Relaxed structures from a DFT study of an adlayer of CH3CH(CH3)O on Al-terminated Al3Ti(110)

They can include metastable forms and reference structures, such as a clean host or a free molecule. Learned potentials proposed many of the starting structures, and made any amorphous part.

A slab (Al66C3H7OTi18), relaxed in rev-vdW-DF2 with the first 48 atoms held:
95
Lattice="10.842 0 0 -2.7105 12.9145 0 0 0 27.5" pbc="T T F"
Al 1.355 2.152 6
Al 4.066 2.152 6
Al 6.776 2.152 6
Al 9.487 2.152 6
Al -1.355 6.457 6
Al 1.355 6.457 6
Al 4.066 6.457 6
Al 6.776 6.457 6
Al -1.355 10.762 6
Al 1.355 10.762 6
Al 4.066 10.762 6
Al 6.776 10.762 6
Al 0 0 7.355
Ti 2.711 0 7.355
Al 5.421 0 7.355
Ti 8.132 0 7.355
Ti 0 4.305 7.355
Al 2.71 4.305 7.355
Ti 5.421 4.305 7.355
Al 8.132 4.305 7.355
Al 0 8.61 7.355
Ti 2.711 8.61 7.355
Al 5.421 8.61 7.355
Ti 8.131 8.61 7.355
Al 1.355 2.152 8.71
Al 4.066 2.152 8.71
Al 6.776 2.152 8.71
Al 9.487 2.152 8.71
Al -1.355 6.457 8.71
Al 1.355 6.457 8.71
Al 4.066 6.457 8.71
Al 6.776 6.457 8.71
Al -1.355 10.762 8.71
Al 1.355 10.762 8.71
Al 4.066 10.762 8.71
Al 6.776 10.762 8.71
Ti 0 0 10.066
Al 2.711 0 10.066
Ti 5.421 0 10.066
Al 8.132 0 10.066
Al 0 4.305 10.066
Ti 2.71 4.305 10.066
Al 5.421 4.305 10.066
Ti 8.132 4.305 10.066
Ti 0 8.61 10.066
Al 2.711 8.61 10.066
Ti 5.421 8.61 10.066
Al 8.131 8.61 10.066
Al 1.353 2.155 11.411
Al 4.067 2.152 11.406
Al 6.775 2.151 11.402
Al 9.487 2.155 11.412
Al 1.365 6.458 11.422
Al 4.082 6.459 11.419
Al 6.761 6.458 11.425
Al 9.477 6.458 11.419
Al -1.356 10.767 11.406
Al 1.356 10.767 11.405
Al 4.062 10.766 11.405
Al 6.779 10.767 11.405
Ti 5.421 4.27 12.748
Ti 2.71 0.008 12.783
Ti 0 4.303 12.783
Ti 2.701 8.632 12.771
Ti 8.141 8.632 12.772
Ti 5.421 12.906 12.792
Al 5.421 8.636 12.866
Al 0 0.009 12.962
Al 5.42 0.003 12.958
Al 2.712 4.307 12.974
Al 8.128 4.312 12.977
Al 0 8.626 12.96
Al 4.062 2.147 14.061
Al 6.782 2.145 14.055
Al 1.351 2.155 14.067
Al 9.488 2.156 14.069
Al -1.33 6.469 14.073
Al 1.331 6.467 14.078
Al 3.974 6.531 14.065
Al 6.867 6.534 14.082
Al -1.354 10.771 14.058
Al 1.352 10.77 14.058
Al 4.061 10.761 14.064
Al 6.782 10.761 14.063
O 5.412 6.239 15.242
H 6.365 4.223 16.698
C 5.349 6.136 16.709
H 4.363 5.688 16.926
H 4.627 8.174 16.907
H 7.441 5.627 16.956
H 6.398 7.998 17.058
C 6.448 5.205 17.185
C 5.429 7.533 17.302
H 6.38 5.067 18.274
H 5.332 7.487 18.397

A slab (Al66C3H7OTi18), relaxed in rev-vdW-DF2 with the first 48 atoms held:
95
Lattice="10.842 0 0 -2.7105 12.9145 0 0 0 27.5" pbc="T T F"
Al 1.355 2.152 6
Al 4.066 2.152 6
Al 6.776 2.152 6
Al 9.487 2.152 6
Al -1.355 6.457 6
Al 1.355 6.457 6
Al 4.066 6.457 6
Al 6.776 6.457 6
Al -1.355 10.762 6
Al 1.355 10.762 6
Al 4.066 10.762 6
Al 6.776 10.762 6
Al 0 0 7.355
Ti 2.711 0 7.355
Al 5.421 0 7.355
Ti 8.132 0 7.355
Ti 0 4.305 7.355
Al 2.71 4.305 7.355
Ti 5.421 4.305 7.355
Al 8.132 4.305 7.355
Al 0 8.61 7.355
Ti 2.711 8.61 7.355
Al 5.421 8.61 7.355
Ti 8.131 8.61 7.355
Al 1.355 2.152 8.71
Al 4.066 2.152 8.71
Al 6.776 2.152 8.71
Al 9.487 2.152 8.71
Al -1.355 6.457 8.71
Al 1.355 6.457 8.71
Al 4.066 6.457 8.71
Al 6.776 6.457 8.71
Al -1.355 10.762 8.71
Al 1.355 10.762 8.71
Al 4.066 10.762 8.71
Al 6.776 10.762 8.71
Ti 0 0 10.066
Al 2.711 0 10.066
Ti 5.421 0 10.066
Al 8.132 0 10.066
Al 0 4.305 10.066
Ti 2.71 4.305 10.066
Al 5.421 4.305 10.066
Ti 8.132 4.305 10.066
Ti 0 8.61 10.066
Al 2.711 8.61 10.066
Ti 5.421 8.61 10.066
Al 8.131 8.61 10.066
Al 1.353 2.155 11.411
Al 4.067 2.152 11.405
Al 6.775 2.151 11.403
Al 9.487 2.154 11.412
Al 1.365 6.458 11.422
Al 4.082 6.46 11.421
Al 6.761 6.46 11.424
Al 9.478 6.458 11.419
Al -1.356 10.767 11.406
Al 1.356 10.766 11.405
Al 4.062 10.766 11.405
Al 6.779 10.767 11.404
Ti 5.421 4.269 12.742
Ti 2.709 0.007 12.783
Ti 0 4.304 12.784
Ti 2.701 8.631 12.771
Ti 8.141 8.632 12.77
Ti 5.421 12.905 12.792
Al 5.422 8.637 12.863
Al 0 0.009 12.962
Al 5.42 0.003 12.958
Al 2.713 4.308 12.976
Al 8.126 4.311 12.98
Al 0 8.625 12.96
Al 4.063 2.148 14.06
Al 6.781 2.147 14.056
Al 1.35 2.156 14.067
Al 9.488 2.156 14.069
Al -1.333 6.47 14.074
Al 1.332 6.469 14.078
Al 3.981 6.529 14.074
Al 6.859 6.529 14.085
Al -1.355 10.77 14.058
Al 1.351 10.77 14.058
Al 4.061 10.76 14.063
Al 6.782 10.76 14.062
O 5.412 6.295 15.27
C 5.369 6.298 16.741
H 6.123 4.269 16.84
H 4.924 8.42 16.818
H 7.381 5.529 16.979
H 4.338 5.999 17.002
H 6.659 8.024 16.957
C 5.644 7.705 17.242
C 6.348 5.26 17.257
H 5.565 7.739 18.339
H 6.295 5.203 18.355

A slab (Al66C3H7OTi18), relaxed in rev-vdW-DF2 with the first 48 atoms held:
95
Lattice="10.842 0 0 -2.7105 12.9145 0 0 0 27.5" pbc="T T F"
Al 1.355 2.152 6
Al 4.066 2.152 6
Al 6.776 2.152 6
Al 9.487 2.152 6
Al -1.355 6.457 6
Al 1.355 6.457 6
Al 4.066 6.457 6
Al 6.776 6.457 6
Al -1.355 10.762 6
Al 1.355 10.762 6
Al 4.066 10.762 6
Al 6.776 10.762 6
Al 0 0 7.355
Ti 2.711 0 7.355
Al 5.421 0 7.355
Ti 8.132 0 7.355
Ti 0 4.305 7.355
Al 2.71 4.305 7.355
Ti 5.421 4.305 7.355
Al 8.132 4.305 7.355
Al 0 8.61 7.355
Ti 2.711 8.61 7.355
Al 5.421 8.61 7.355
Ti 8.131 8.61 7.355
Al 1.355 2.152 8.71
Al 4.066 2.152 8.71
Al 6.776 2.152 8.71
Al 9.487 2.152 8.71
Al -1.355 6.457 8.71
Al 1.355 6.457 8.71
Al 4.066 6.457 8.71
Al 6.776 6.457 8.71
Al -1.355 10.762 8.71
Al 1.355 10.762 8.71
Al 4.066 10.762 8.71
Al 6.776 10.762 8.71
Ti 0 0 10.066
Al 2.711 0 10.066
Ti 5.421 0 10.066
Al 8.132 0 10.066
Al 0 4.305 10.066
Ti 2.71 4.305 10.066
Al 5.421 4.305 10.066
Ti 8.132 4.305 10.066
Ti 0 8.61 10.066
Al 2.711 8.61 10.066
Ti 5.421 8.61 10.066
Al 8.131 8.61 10.066
Al 1.353 2.155 11.411
Al 4.067 2.152 11.406
Al 6.775 2.151 11.402
Al 9.487 2.154 11.412
Al 1.365 6.458 11.422
Al 4.082 6.46 11.42
Al 6.761 6.459 11.425
Al 9.478 6.458 11.419
Al -1.356 10.767 11.406
Al 1.356 10.767 11.405
Al 4.062 10.766 11.405
Al 6.779 10.767 11.404
Ti 5.421 4.27 12.745
Ti 2.71 0.007 12.783
Ti 0 4.304 12.784
Ti 2.701 8.632 12.771
Ti 8.141 8.632 12.771
Ti 5.421 12.906 12.792
Al 5.422 8.636 12.865
Al 0.001 0.009 12.962
Al 5.42 0.004 12.958
Al 2.713 4.308 12.975
Al 8.127 4.312 12.978
Al 0 8.626 12.96
Al 4.063 2.148 14.061
Al 6.782 2.146 14.056
Al 1.351 2.156 14.067
Al 9.488 2.156 14.069
Al -1.331 6.47 14.072
Al 1.332 6.468 14.078
Al 3.978 6.53 14.069
Al 6.864 6.532 14.083
Al -1.354 10.771 14.058
Al 1.352 10.77 14.058
Al 4.061 10.761 14.063
Al 6.782 10.761 14.062
O 5.412 6.264 15.255
C 5.358 6.202 16.724
H 6.316 4.258 16.754
H 4.701 8.265 16.876
H 7.436 5.635 16.968
H 4.361 5.789 16.96
H 6.466 8.039 17.019
C 6.433 5.25 17.215
C 5.486 7.609 17.281
H 6.37 5.14 18.307
H 5.395 7.593 18.377

A slab (Al66C3H7OTi18), relaxed in rev-vdW-DF2 with the first 48 atoms held:
95
Lattice="10.842 0 0 -2.7105 12.9145 0 0 0 27.5" pbc="T T F"
Al 1.355 2.152 6
Al 4.066 2.152 6
Al 6.776 2.152 6
Al 9.487 2.152 6
Al -1.355 6.457 6
Al 1.355 6.457 6
Al 4.066 6.457 6
Al 6.776 6.457 6
Al -1.355 10.762 6
Al 1.355 10.762 6
Al 4.066 10.762 6
Al 6.776 10.762 6
Al 0 0 7.355
Ti 2.711 0 7.355
Al 5.421 0 7.355
Ti 8.132 0 7.355
Ti 0 4.305 7.355
Al 2.71 4.305 7.355
Ti 5.421 4.305 7.355
Al 8.132 4.305 7.355
Al 0 8.61 7.355
Ti 2.711 8.61 7.355
Al 5.421 8.61 7.355
Ti 8.131 8.61 7.355
Al 1.355 2.152 8.71
Al 4.066 2.152 8.71
Al 6.776 2.152 8.71
Al 9.487 2.152 8.71
Al -1.355 6.457 8.71
Al 1.355 6.457 8.71
Al 4.066 6.457 8.71
Al 6.776 6.457 8.71
Al -1.355 10.762 8.71
Al 1.355 10.762 8.71
Al 4.066 10.762 8.71
Al 6.776 10.762 8.71
Ti 0 0 10.066
Al 2.711 0 10.066
Ti 5.421 0 10.066
Al 8.132 0 10.066
Al 0 4.305 10.066
Ti 2.71 4.305 10.066
Al 5.421 4.305 10.066
Ti 8.132 4.305 10.066
Ti 0 8.61 10.066
Al 2.711 8.61 10.066
Ti 5.421 8.61 10.066
Al 8.131 8.61 10.066
Al 1.354 2.151 11.403
Al 4.066 2.154 11.412
Al 6.774 2.155 11.411
Al 9.488 2.152 11.405
Al -1.339 6.46 11.421
Al 1.34 6.46 11.424
Al 4.057 6.458 11.419
Al 6.786 6.458 11.422
Al -1.359 10.767 11.405
Al 1.358 10.767 11.404
Al 4.065 10.767 11.406
Al 6.777 10.766 11.405
Ti 0 4.269 12.742
Ti 8.131 0.007 12.783
Ti 5.421 4.304 12.784
Ti 2.72 8.632 12.77
Ti 8.122 8.631 12.771
Ti 0 12.905 12.792
Al 0.001 8.637 12.863
Al -0.001 0.003 12.958
Al 5.422 0.009 12.962
Al 2.705 4.311 12.98
Al 8.134 4.308 12.976
Al 5.421 8.625 12.96
Al 1.36 2.147 14.056
Al 9.484 2.148 14.06
Al 4.067 2.156 14.069
Al 6.772 2.156 14.067
Al 1.439 6.529 14.084
Al 4.089 6.47 14.074
Al 6.754 6.469 14.078
Al 9.403 6.528 14.074
Al -1.36 10.759 14.063
Al 1.361 10.76 14.062
Al 4.067 10.77 14.058
Al 6.772 10.77 14.058
O -0.008 6.296 15.269
C -0.052 6.297 16.74
H 0.687 4.262 16.837
H -0.481 8.423 16.819
H 1.955 5.514 16.977
H -1.084 6.005 17.001
H 1.252 8.014 16.959
C 0.234 7.702 17.243
C 0.921 5.252 17.255
H 0.155 7.736 18.34
H 0.868 5.194 18.352

A slab (Al66C3H7OTi18), relaxed in rev-vdW-DF2 with the first 48 atoms held:
95
Lattice="10.842 0 0 -2.7105 12.9145 0 0 0 27.5" pbc="T T F"
Al 1.355 2.152 6
Al 4.066 2.152 6
Al 6.776 2.152 6
Al 9.487 2.152 6
Al -1.355 6.457 6
Al 1.355 6.457 6
Al 4.066 6.457 6
Al 6.776 6.457 6
Al -1.355 10.762 6
Al 1.355 10.762 6
Al 4.066 10.762 6
Al 6.776 10.762 6
Al 0 0 7.355
Ti 2.711 0 7.355
Al 5.421 0 7.355
Ti 8.132 0 7.355
Ti 0 4.305 7.355
Al 2.71 4.305 7.355
Ti 5.421 4.305 7.355
Al 8.132 4.305 7.355
Al 0 8.61 7.355
Ti 2.711 8.61 7.355
Al 5.421 8.61 7.355
Ti 8.131 8.61 7.355
Al 1.355 2.152 8.71
Al 4.066 2.152 8.71
Al 6.776 2.152 8.71
Al 9.487 2.152 8.71
Al -1.355 6.457 8.71
Al 1.355 6.457 8.71
Al 4.066 6.457 8.71
Al 6.776 6.457 8.71
Al -1.355 10.762 8.71
Al 1.355 10.762 8.71
Al 4.066 10.762 8.71
Al 6.776 10.762 8.71
Ti 0 0 10.066
Al 2.711 0 10.066
Ti 5.421 0 10.066
Al 8.132 0 10.066
Al 0 4.305 10.066
Ti 2.71 4.305 10.066
Al 5.421 4.305 10.066
Ti 8.132 4.305 10.066
Ti 0 8.61 10.066
Al 2.711 8.61 10.066
Ti 5.421 8.61 10.066
Al 8.131 8.61 10.066
Al 1.355 2.155 11.406
Al 4.065 2.154 11.406
Al 6.78 2.155 11.412
Al 9.484 2.156 11.412
Al 1.359 6.455 11.406
Al 4.065 6.457 11.407
Al 6.776 6.457 11.408
Al 9.482 6.454 11.405
Al -1.344 10.752 11.42
Al 1.343 10.751 11.418
Al 4.06 10.761 11.414
Al 6.781 10.761 11.412
Ti 2.71 0.031 12.731
Ti 8.131 0.002 12.785
Ti -0.001 4.322 12.794
Ti 5.422 4.306 12.785
Ti 2.718 8.602 12.768
Ti 8.122 8.6 12.767
Al -0.001 8.58 12.853
Al 0.009 0.007 12.994
Al 5.412 0.008 12.991
Al 2.712 4.308 12.963
Al 8.13 4.302 12.964
Al 5.42 8.602 12.96
Al 1.357 2.158 14.062
Al 4.062 2.157 14.062
Al 6.779 2.155 14.067
Al 9.485 2.157 14.068
Al 1.362 6.473 14.065
Al 4.067 6.461 14.06
Al 6.776 6.459 14.06
Al 9.478 6.471 14.063
Al -1.39 10.733 14.11
Al 1.388 10.738 14.104
Al 4.075 10.75 14.063
Al 6.764 10.752 14.062
O 0.001 10.631 15.4
H 0.147 8.716 16.201
C 0.033 9.751 16.581
H 8.711 9.586 16.693
H 2.171 10.017 16.855
C -1.281 9.882 17.328
C 1.235 10.128 17.426
H -1.433 10.92 17.663
H 1.152 11.17 17.769
H -1.278 9.226 18.211
H 1.299 9.471 18.306

A slab (Al66C6H14O2Ti18), relaxed in rev-vdW-DF2 with the first 48 atoms held:
106
Lattice="10.842 0 0 -2.7105 12.9145 0 0 0 27.5" pbc="T T F"
Al 1.355 2.152 6
Al 4.066 2.152 6
Al 6.776 2.152 6
Al 9.487 2.152 6
Al -1.355 6.457 6
Al 1.355 6.457 6
Al 4.066 6.457 6
Al 6.776 6.457 6
Al -1.355 10.762 6
Al 1.355 10.762 6
Al 4.066 10.762 6
Al 6.776 10.762 6
Al 0 0 7.355
Ti 2.711 0 7.355
Al 5.421 0 7.355
Ti 8.132 0 7.355
Ti 0 4.305 7.355
Al 2.71 4.305 7.355
Ti 5.421 4.305 7.355
Al 8.132 4.305 7.355
Al 0 8.61 7.355
Ti 2.711 8.61 7.355
Al 5.421 8.61 7.355
Ti 8.131 8.61 7.355
Al 1.355 2.152 8.71
Al 4.066 2.152 8.71
Al 6.776 2.152 8.71
Al 9.487 2.152 8.71
Al -1.355 6.457 8.71
Al 1.355 6.457 8.71
Al 4.066 6.457 8.71
Al 6.776 6.457 8.71
Al -1.355 10.762 8.71
Al 1.355 10.762 8.71
Al 4.066 10.762 8.71
Al 6.776 10.762 8.71
Ti 0 0 10.066
Al 2.711 0 10.066
Ti 5.421 0 10.066
Al 8.132 0 10.066
Al 0 4.305 10.066
Ti 2.71 4.305 10.066
Al 5.421 4.305 10.066
Ti 8.132 4.305 10.066
Ti 0 8.61 10.066
Al 2.711 8.61 10.066
Ti 5.421 8.61 10.066
Al 8.131 8.61 10.066
Al 1.348 2.157 11.418
Al 4.072 2.155 11.419
Al 6.793 2.153 11.419
Al 9.471 2.154 11.418
Al -1.356 6.458 11.401
Al 1.358 6.458 11.403
Al 4.065 6.457 11.405
Al 6.773 6.456 11.404
Al -1.34 10.761 11.419
Al 1.338 10.762 11.418
Al 4.059 10.759 11.419
Al 6.782 10.757 11.417
Ti 2.71 0.033 12.746
Ti 5.421 12.882 12.747
Ti 0.008 4.337 12.78
Ti 5.41 4.318 12.772
Ti 2.718 8.596 12.772
Ti 8.119 8.579 12.78
Al 8.129 4.325 12.861
Al -0.002 8.59 12.86
Al 5.421 0.003 12.992
Al 2.709 4.319 12.96
Al 5.419 8.596 12.96
Al -2.709 12.913 12.999
Al 1.374 2.171 14.078
Al 4.043 2.172 14.077
Al 6.694 2.227 14.078
Al 9.572 2.227 14.07
Al 6.768 6.449 14.061
Al 1.361 6.468 14.06
Al 4.065 6.457 14.055
Al 9.485 6.457 14.066
Al -1.44 10.688 14.079
Al 1.435 10.69 14.071
Al 4.084 10.742 14.076
Al 6.755 10.742 14.078
O 8.14 1.972 15.268
O 0.004 10.931 15.274
C 8.185 1.977 16.735
C 0.044 10.903 16.741
H 8.584 4.109 16.817
H 0.398 8.764 16.797
H 4.771 12.845 16.835
H 2.097 0.048 16.869
H 6.856 3.676 16.943
H -1.321 9.231 16.92
H 6.193 1.161 16.977
H 9.224 1.705 16.998
H 1.087 11.15 17.011
H -1.93 11.761 16.985
C 7.876 3.378 17.237
C -0.297 9.503 17.222
C 7.232 0.916 17.255
C -0.887 11.977 17.272
H 7.945 3.413 18.334
H -0.233 9.452 18.32
H 7.29 0.86 18.352
H -0.835 12.015 18.37

A slab (Al66C6H14O2Ti18), relaxed in rev-vdW-DF2 with the first 48 atoms held:
106
Lattice="10.842 0 0 -2.7105 12.9145 0 0 0 27.5" pbc="T T F"
Al 1.355 2.152 6
Al 4.066 2.152 6
Al 6.776 2.152 6
Al 9.487 2.152 6
Al -1.355 6.457 6
Al 1.355 6.457 6
Al 4.066 6.457 6
Al 6.776 6.457 6
Al -1.355 10.762 6
Al 1.355 10.762 6
Al 4.066 10.762 6
Al 6.776 10.762 6
Al 0 0 7.355
Ti 2.711 0 7.355
Al 5.421 0 7.355
Ti 8.132 0 7.355
Ti 0 4.305 7.355
Al 2.71 4.305 7.355
Ti 5.421 4.305 7.355
Al 8.132 4.305 7.355
Al 0 8.61 7.355
Ti 2.711 8.61 7.355
Al 5.421 8.61 7.355
Ti 8.131 8.61 7.355
Al 1.355 2.152 8.71
Al 4.066 2.152 8.71
Al 6.776 2.152 8.71
Al 9.487 2.152 8.71
Al -1.355 6.457 8.71
Al 1.355 6.457 8.71
Al 4.066 6.457 8.71
Al 6.776 6.457 8.71
Al -1.355 10.762 8.71
Al 1.355 10.762 8.71
Al 4.066 10.762 8.71
Al 6.776 10.762 8.71
Ti 0 0 10.066
Al 2.711 0 10.066
Ti 5.421 0 10.066
Al 8.132 0 10.066
Al 0 4.305 10.066
Ti 2.71 4.305 10.066
Al 5.421 4.305 10.066
Ti 8.132 4.305 10.066
Ti 0 8.61 10.066
Al 2.711 8.61 10.066
Ti 5.421 8.61 10.066
Al 8.131 8.61 10.066
Al 1.353 2.157 11.408
Al 4.067 2.156 11.413
Al 6.789 2.161 11.416
Al 9.476 2.161 11.415
Al -1.354 6.455 11.403
Al 1.358 6.453 11.406
Al 4.065 6.453 11.406
Al 6.773 6.454 11.405
Al -1.338 10.759 11.422
Al 1.336 10.759 11.417
Al 4.058 10.758 11.421
Al 6.784 10.756 11.418
Ti 5.421 12.888 12.734
Ti 2.71 0.029 12.757
Ti 0.009 4.321 12.777
Ti 5.413 4.304 12.77
Ti 2.718 8.588 12.774
Ti 8.123 8.569 12.784
Al 8.131 4.325 12.852
Al 0.001 8.585 12.868
Al 2.711 4.309 12.958
Al 5.419 8.589 12.964
Al 2.72 12.907 13.003
Al 8.124 12.902 13.005
Al 1.36 2.172 14.059
Al 4.058 2.17 14.066
Al 6.748 2.183 14.107
Al 9.52 2.179 14.105
Al -1.353 6.444 14.069
Al 4.067 6.445 14.058
Al 6.767 6.434 14.063
Al 1.361 6.454 14.062
Al -1.453 10.675 14.073
Al 1.448 10.681 14.058
Al 4.093 10.749 14.081
Al 6.746 10.747 14.077
O 0.005 11.015 15.223
O 8.136 2.276 15.413
H 8.19 4.206 16.188
C 8.152 3.17 16.58
H 1.767 0.112 16.687
C 0.069 11.112 16.689
H -0.532 3.048 16.794
H 5.987 3.192 16.753
H 0.781 9.069 16.875
H -2.023 11.624 16.94
H 1.056 11.557 16.909
H -0.987 9.253 17.031
C -1.029 12.042 17.17
C -0.016 9.713 17.276
C 9.4 2.882 17.393
C 6.871 2.966 17.369
H 9.395 1.84 17.748
H 6.8 1.925 17.723
H 6.855 3.636 18.241
H 9.446 3.551 18.265
H -0.958 12.176 18.26
H 0.085 9.753 18.371

A slab (Al66C6H14O2Ti18), relaxed in rev-vdW-DF2 with the first 48 atoms held:
106
Lattice="10.842 0 0 -2.7105 12.9145 0 0 0 27.5" pbc="T T F"
Al 1.355 2.152 6
Al 4.066 2.152 6
Al 6.776 2.152 6
Al 9.487 2.152 6
Al -1.355 6.457 6
Al 1.355 6.457 6
Al 4.066 6.457 6
Al 6.776 6.457 6
Al -1.355 10.762 6
Al 1.355 10.762 6
Al 4.066 10.762 6
Al 6.776 10.762 6
Al 0 0 7.355
Ti 2.711 0 7.355
Al 5.421 0 7.355
Ti 8.132 0 7.355
Ti 0 4.305 7.355
Al 2.71 4.305 7.355
Ti 5.421 4.305 7.355
Al 8.132 4.305 7.355
Al 0 8.61 7.355
Ti 2.711 8.61 7.355
Al 5.421 8.61 7.355
Ti 8.131 8.61 7.355
Al 1.355 2.152 8.71
Al 4.066 2.152 8.71
Al 6.776 2.152 8.71
Al 9.487 2.152 8.71
Al -1.355 6.457 8.71
Al 1.355 6.457 8.71
Al 4.066 6.457 8.71
Al 6.776 6.457 8.71
Al -1.355 10.762 8.71
Al 1.355 10.762 8.71
Al 4.066 10.762 8.71
Al 6.776 10.762 8.71
Ti 0 0 10.066
Al 2.711 0 10.066
Ti 5.421 0 10.066
Al 8.132 0 10.066
Al 0 4.305 10.066
Ti 2.71 4.305 10.066
Al 5.421 4.305 10.066
Ti 8.132 4.305 10.066
Ti 0 8.61 10.066
Al 2.711 8.61 10.066
Ti 5.421 8.61 10.066
Al 8.131 8.61 10.066
Al 6.779 2.149 11.406
Al 1.353 2.156 11.406
Al 4.065 2.152 11.404
Al 9.487 2.152 11.416
Al 1.368 6.454 11.419
Al 4.08 6.458 11.419
Al 6.762 6.456 11.42
Al 9.475 6.453 11.417
Al -1.341 10.764 11.42
Al 1.34 10.763 11.417
Al 4.052 10.766 11.419
Al 6.789 10.767 11.415
Ti 2.709 0.043 12.74
Ti 5.422 4.262 12.737
Ti 0 4.314 12.794
Ti 2.71 8.61 12.76
Ti 8.131 8.61 12.757
Ti 5.421 12.906 12.793
Al -0.001 8.6 12.864
Al 5.422 8.621 12.862
Al 0.006 0.003 12.98
Al 5.416 0 12.975
Al 2.716 4.306 12.977
Al 8.124 4.302 12.983
Al 6.783 2.144 14.064
Al 1.347 2.162 14.063
Al 4.066 2.153 14.063
Al 9.486 2.152 14.076
Al -1.341 6.476 14.077
Al 1.338 6.475 14.081
Al 3.994 6.517 14.08
Al 6.848 6.513 14.083
Al -1.434 10.702 14.08
Al 1.431 10.703 14.073
Al 4.082 10.745 14.081
Al 6.759 10.745 14.074
O 5.414 6.344 15.303
O 0.005 10.923 15.284
C 0.045 10.925 16.75
H 1.901 0 16.843
C 5.387 6.414 16.767
H 5.179 8.574 16.762
H 0.587 8.825 16.832
H 5.918 4.321 16.945
H 6.861 7.996 16.905
H 7.306 5.44 17.015
H -1.163 9.141 16.962
H 1.059 11.273 17.016
H -2.003 11.594 16.988
H 4.333 6.242 17.051
C 5.82 7.801 17.212
C 6.256 5.298 17.319
C -0.166 9.507 17.254
C -0.985 11.914 17.265
H 5.759 7.886 18.307
H 6.215 5.291 18.419
H -0.091 9.477 18.352
H -0.934 11.979 18.362

A slab (Al66C6H14O2Ti18), relaxed in rev-vdW-DF2 with the first 48 atoms held:
106
Lattice="10.842 0 0 -2.7105 12.9145 0 0 0 27.5" pbc="T T F"
Al 1.355 2.152 6
Al 4.066 2.152 6
Al 6.776 2.152 6
Al 9.487 2.152 6
Al -1.355 6.457 6
Al 1.355 6.457 6
Al 4.066 6.457 6
Al 6.776 6.457 6
Al -1.355 10.762 6
Al 1.355 10.762 6
Al 4.066 10.762 6
Al 6.776 10.762 6
Al 0 0 7.355
Ti 2.711 0 7.355
Al 5.421 0 7.355
Ti 8.132 0 7.355
Ti 0 4.305 7.355
Al 2.71 4.305 7.355
Ti 5.421 4.305 7.355
Al 8.132 4.305 7.355
Al 0 8.61 7.355
Ti 2.711 8.61 7.355
Al 5.421 8.61 7.355
Ti 8.131 8.61 7.355
Al 1.355 2.152 8.71
Al 4.066 2.152 8.71
Al 6.776 2.152 8.71
Al 9.487 2.152 8.71
Al -1.355 6.457 8.71
Al 1.355 6.457 8.71
Al 4.066 6.457 8.71
Al 6.776 6.457 8.71
Al -1.355 10.762 8.71
Al 1.355 10.762 8.71
Al 4.066 10.762 8.71
Al 6.776 10.762 8.71
Ti 0 0 10.066
Al 2.711 0 10.066
Ti 5.421 0 10.066
Al 8.132 0 10.066
Al 0 4.305 10.066
Ti 2.71 4.305 10.066
Al 5.421 4.305 10.066
Ti 8.132 4.305 10.066
Ti 0 8.61 10.066
Al 2.711 8.61 10.066
Ti 5.421 8.61 10.066
Al 8.131 8.61 10.066
Al 1.347 2.159 11.419
Al 4.074 2.157 11.421
Al 6.795 2.156 11.419
Al 9.469 2.157 11.422
Al -1.357 6.46 11.403
Al 1.358 6.461 11.405
Al 4.066 6.461 11.406
Al 6.773 6.461 11.406
Al -1.345 10.753 11.414
Al 1.342 10.754 11.416
Al 4.063 10.758 11.412
Al 6.778 10.758 11.408
Ti 2.709 0.028 12.735
Ti 0.008 4.345 12.782
Ti 5.412 4.327 12.774
Ti 2.717 8.61 12.77
Ti 8.122 8.593 12.777
Ti 5.419 12.883 12.752
Al 8.131 4.331 12.865
Al 0 8.59 12.853
Al 0.004 0.012 13.007
Al 5.411 0.008 13.005
Al 2.711 4.325 12.964
Al 5.419 8.605 12.958
Al 1.381 2.169 14.079
Al 4.037 2.167 14.081
Al 6.685 2.235 14.065
Al 9.577 2.237 14.076
Al -1.358 6.471 14.069
Al 1.363 6.48 14.063
Al 4.064 6.469 14.057
Al 6.77 6.459 14.063
Al -1.392 10.736 14.101
Al 1.383 10.729 14.107
Al 4.072 10.744 14.065
Al 6.769 10.742 14.059
O 8.123 1.947 15.245
O -0.009 10.649 15.408
H -0.127 8.736 16.218
C -0.042 9.776 16.59
C 8.08 1.899 16.713
H 2.123 9.668 16.737
H 5.986 12.737 16.743
H 8.652 9.993 16.829
H 10.037 0.989 16.917
H 7.777 4.042 16.862
H 7.032 1.659 16.968
H 9.482 3.528 16.986
C 8.99 0.782 17.193
C 8.447 3.267 17.262
C 1.256 9.942 17.359
C -1.267 10.13 17.415
H 1.375 10.985 17.692
H -1.213 11.178 17.75
H 1.257 9.288 18.244
H 8.935 0.693 18.288
H -1.329 9.479 18.299
H 8.37 3.27 18.36
